Relaxed crystal structures

Fe3Co8Ni12B6 (Fm-3m), relaxed in r2SCAN:
{"group": "Fm-3m", "cell": {"a": 10.371}, "sites": [["Fe", "4a", 0, 0, 0], ["Fe", "8c", 0.25, 0.25, 0.25], ["Co", "32f", 0.3812, 0.3812, 0.3812], ["Ni", "48h", 0, 0.1694, 0.1694], ["B", "24e", 0.2744, 0, 0]]}

Li2Fe3Ni18B6 (R-3m), relaxed in r2SCAN:
{"group": "R-3m", "cell": {"a": 7.363, "c": 18.007}, "sites": [["Fe", "3a", 0, 0, 0], ["Li", "6c", 0, 0, 0.2391], ["Fe", "6c", 0, 0, 0.3755], ["Ni", "18h", 0.1527, 0.8473, 0.4603], ["Ni", "18h", 0.8866, 0.1134, 0.1128], ["Ni", "18f", 0.3385, 0, 0], ["B", "18h", 0.1784, 0.8216, 0.0916]]}

Fe3Ni18Al2B6 (R-3m), relaxed in r2SCAN:
{"group": "R-3m", "cell": {"a": 7.363, "c": 18.083}, "sites": [["Fe", "3a", 0, 0, 0], ["Al", "6c", 0, 0, 0.2396], ["Fe", "6c", 0, 0, 0.3793], ["Ni", "18h", 0.1546, 0.8454, 0.461], ["Ni", "18h", 0.8867, 0.1133, 0.113], ["Ni", "18f", 0.3391, 0, 0], ["B", "18h", 0.1792, 0.8208, 0.0912]]}

Fe7Ni16B6 (F-43m), relaxed in r2SCAN:
{"group": "F-43m", "cell": {"a": 10.443}, "sites": [["Fe", "4a", 0, 0, 0], ["Fe", "4c", 0.25, 0.25, 0.25], ["Fe", "4d", 0.75, 0.75, 0.75], ["Fe", "16e", 0.3814, 0.3814, 0.3814], ["Ni", "16e", 0.6182, 0.6182, 0.6182], ["Ni", "48h", 0.1701, 0.1701, -0.0007], ["B", "24f", 0.2659, 0, 0]]}

Fe4Ni18AlB6 (Imm2), relaxed in r2SCAN:
{"group": "Imm2", "cell": {"a": 7.374, "b": 10.404, "c": 7.355}, "sites": [["Al", "2a", 0, 0, -0.0023], ["Fe", "4d", 0, 0.2484, 0.5026], ["Fe", "4d", 0, 0.3821, 0.2428], ["Ni", "4d", 0, 0.3824, 0.7644], ["Ni", "8e", 0.2334, 0.3823, 0.0007], ["Ni", "2a", 0, 0, 0.3376], ["Ni", "2a", 0, 0, 0.6587], ["Ni", "4c", 0.3385, 0, 0.0025], ["Ni", "8e", 0.1688, 0.1694, 0.1691], ["Ni", "8e", 0.1701, 0.1697, 0.8296], ["B", "4d", 0, 0.2702, -0.0033], ["B", "4c", 0.2723, 0, 0.2741], ["B", "4c", 0.2647, 0, 0.7291]]}

Fe3Co4Ni16B6 (F-43m), relaxed in r2SCAN:
{"group": "F-43m", "cell": {"a": 10.375}, "sites": [["Fe", "4a", 0, 0, 0], ["Fe", "4c", 0.25, 0.25, 0.25], ["Fe", "4d", 0.75, 0.75, 0.75], ["Co", "16e", 0.3819, 0.3819, 0.3819], ["Ni", "16e", 0.6185, 0.6185, 0.6185], ["Ni", "48h", 0.1694, 0.1694, -0.0006], ["B", "24f", 0.2733, 0, 0]]}

Fe7Ni16B6 (I4/mmm), relaxed in r2SCAN:
{"group": "I4/mmm", "cell": {"a": 7.425, "c": 10.362}, "sites": [["Fe", "2a", 0, 0, 0], ["Fe", "4d", 0, 0.5, 0.25], ["Fe", "8i", 0.3384, 0, 0], ["Ni", "16n", 0, 0.2332, 0.3811], ["Ni", "16m", 0.1699, 0.1699, 0.1687], ["B", "4e", 0, 0, 0.2683], ["B", "8h", 0.28, 0.28, 0]]}

FeNiB (P4/mbm), relaxed in r2SCAN:
{"group": "P4/mbm", "cell": {"a": 5.018, "c": 4.226}, "sites": [["Fe", "4g", 0.1668, 0.6668, 0], ["Ni", "4h", 0.6677, 0.1677, 0.5], ["B", "4e", 0, 0, 0.2534]]}

Fe3Co14Ni6B6 (R-3m), relaxed in r2SCAN:
{"group": "R-3m", "cell": {"a": 7.305, "c": 18.208}, "sites": [["Fe", "3a", 0, 0, 0], ["Fe", "6c", 0, 0, 0.2524], ["Co", "6c", 0, 0, 0.3816], ["Co", "18h", 0.1589, 0.8411, 0.4612], ["Ni", "18h", 0.8863, 0.1137, 0.1127], ["Co", "18f", 0.3422, 0, 0], ["B", "18h", 0.1836, 0.8164, 0.0917]]}
